Relaxed structures: Fm-3m Ir(110) on P-43m Cu3VSe4(100)

6 cells of Ir(110) on 2 of Cu3VSe4(100), with [001] along [011]; the film is strained by +2.3% and −3.5% in the plane and +0.1% along its normal. The learned potential PET-MAD placed the film on the substrate, for up to three pairs of terminations. DFT then relaxed up to 6 Å on each side of the interface, with the rest of the substrate held and the rest of the film rigid, and the same atoms of each slab alone.

The interface (Cu24Ir54Se32V8), relaxed in r2SCAN+rVV10:
118
Lattice="5.5464 5.5464 0 -5.5464 5.5464 0 0 0 48" pbc="T T F"
Cu 2.764 2.769 7.361
Se 1.376 1.379 8.509
Se -1.466 4.08 8.454
Se 1.457 7.002 8.451
Se -1.387 9.703 8.509
Cu -0.022 2.81 9.845
Cu -2.738 5.523 9.842
Cu 2.727 5.563 9.843
Cu 0.015 8.27 9.843
V 2.77 8.315 9.817
V 2.768 2.768 9.903
Se 1.412 4.126 11.22
Se -1.422 6.956 11.219
Se 4.125 6.958 11.198
Se 1.412 9.669 11.197
Cu -2.773 2.773 12.626
Cu 2.773 2.773 12.626
Se 1.415 1.415 14.041
Se -1.415 4.131 14.041
Se 4.131 4.131 14.041
Se 1.415 6.962 14.041
V -2.773 2.773 15.399
Cu 0 2.773 15.399
V 2.773 2.773 15.399
Cu -2.773 5.546 15.399
Cu 2.773 5.546 15.399
Cu 0 8.32 15.399
Se -1.415 1.415 16.757
Se -4.131 4.131 16.757
Se 1.415 4.131 16.757
Se -1.415 6.962 16.757
Cu -2.773 2.773 18.172
Cu 2.773 2.773 18.172
Se 1.415 1.415 19.587
Se -1.415 4.131 19.587
Se 4.131 4.131 19.587
Se 1.415 6.962 19.587
V -2.773 2.773 20.945
Cu 0 2.773 20.945
V 2.773 2.773 20.945
Cu -2.773 5.546 20.945
Cu 2.773 5.546 20.945
Cu 0 8.32 20.945
Se -1.415 1.415 22.303
Se -4.131 4.131 22.303
Se 1.415 4.131 22.303
Se -1.415 6.962 22.303
Cu -2.753 2.777 23.718
Cu 2.756 2.767 23.706
Se 1.409 1.425 25.117
Se -1.361 4.082 25.116
Se 4.085 4.184 25.059
Se 1.472 6.937 25.097
Cu 0.008 8.344 26.232
Cu -2.727 5.544 26.368
Cu 0.014 2.747 26.505
V 2.764 2.811 26.506
Cu 2.775 5.549 26.475
V -2.734 2.767 26.562
Se -1.275 6.941 27.624
Se 1.255 9.802 27.605
Se 1.363 4.192 27.86
Se 4.213 6.837 27.859
Cu -1.912 4.596 28.704
Ir 2.275 3.184 29.929
Ir 3.191 7.832 29.895
Ir 0.403 5.025 29.974
Ir 5.037 5.964 29.997
Ir -1.429 6.883 29.994
Ir 1.308 9.676 29.987
Ir 2.721 5.504 31.245
Ir -3.748 6.435 31.246
Ir 0.885 7.353 31.229
Ir -0.976 9.194 31.238
Ir -0.042 2.721 31.262
Ir -1.901 4.571 31.288
Ir 2.264 3.187 32.579
Ir 0.419 5.038 32.605
Ir 5.037 5.964 32.617
Ir -1.428 6.889 32.612
Ir 3.188 7.809 32.569
Ir 1.338 9.659 32.61
Ir -0.048 2.726 33.968
Ir -1.9 4.573 33.968
Ir 2.725 5.499 33.96
Ir -3.741 6.427 33.965
Ir 0.88 7.353 33.96
Ir -0.976 9.193 33.962
Ir 2.264 3.189 35.337
Ir 0.415 5.037 35.337
Ir 5.037 5.962 35.337
Ir -1.434 6.886 35.337
Ir 3.188 7.811 35.337
Ir 1.339 9.659 35.337
Ir -0.048 2.725 36.657
Ir -1.897 4.574 36.657
Ir 2.725 5.499 36.657
Ir -3.745 6.423 36.657
Ir 0.877 7.348 36.657
Ir -0.972 9.196 36.657
Ir 2.262 3.187 38.031
Ir 0.413 5.035 38.031
Ir 5.035 5.96 38.031
Ir -1.436 6.884 38.031
Ir 3.186 7.809 38.031
Ir 1.337 9.658 38.031
Ir -0.052 2.725 39.432
Ir -1.901 4.574 39.432
Ir 2.721 5.498 39.432
Ir -3.75 6.422 39.432
Ir 0.872 7.347 39.432
Ir -0.976 9.195 39.432
Ir 2.258 3.184 40.627
Ir 0.409 5.033 40.627
Ir 5.031 5.958 40.627
Ir -1.44 6.882 40.627
Ir 3.182 7.807 40.627
Ir 1.334 9.655 40.627

The strained slab of Fm-3m Ir(110) alone (Ir54), relaxed in r2SCAN+rVV10:
54
Lattice="5.5464 5.5464 0 -5.5464 5.5464 0 0 0 24" pbc="T T F"
Ir 2.272 3.168 6.702
Ir 0.423 5.017 6.702
Ir 5.045 5.941 6.702
Ir -1.425 6.866 6.702
Ir 3.197 7.79 6.702
Ir 1.348 9.639 6.702
Ir -0.039 2.706 7.901
Ir -1.888 4.555 7.901
Ir 2.734 5.48 7.901
Ir -3.737 6.404 7.9
Ir 0.885 7.328 7.901
Ir -0.964 9.177 7.9
Ir 2.272 3.168 9.309
Ir 0.423 5.017 9.308
Ir 5.045 5.941 9.308
Ir -1.426 6.866 9.308
Ir 3.196 7.79 9.309
Ir 1.347 9.639 9.309
Ir -0.039 2.706 10.647
Ir -1.888 4.555 10.647
Ir 2.734 5.479 10.647
Ir -3.736 6.403 10.647
Ir 0.885 7.328 10.647
Ir -0.963 9.177 10.647
Ir 2.272 3.168 12.007
Ir 0.424 5.017 12.007
Ir 5.046 5.942 12.007
Ir -1.425 6.866 12.007
Ir 3.197 7.79 12.007
Ir 1.348 9.639 12.007
Ir -0.039 2.705 13.327
Ir -1.888 4.554 13.327
Ir 2.734 5.479 13.327
Ir -3.737 6.403 13.327
Ir 0.885 7.327 13.327
Ir -0.964 9.176 13.327
Ir 2.27 3.167 14.702
Ir 0.422 5.015 14.702
Ir 5.044 5.94 14.702
Ir -1.427 6.864 14.702
Ir 3.195 7.788 14.702
Ir 1.346 9.637 14.702
Ir -0.043 2.704 16.102
Ir -1.892 4.553 16.102
Ir 2.73 5.478 16.102
Ir -3.741 6.402 16.102
Ir 0.881 7.327 16.102
Ir -0.968 9.175 16.102
Ir 2.267 3.164 17.298
Ir 0.418 5.013 17.298
Ir 5.04 5.938 17.298
Ir -1.431 6.862 17.298
Ir 3.191 7.786 17.298
Ir 1.342 9.635 17.298
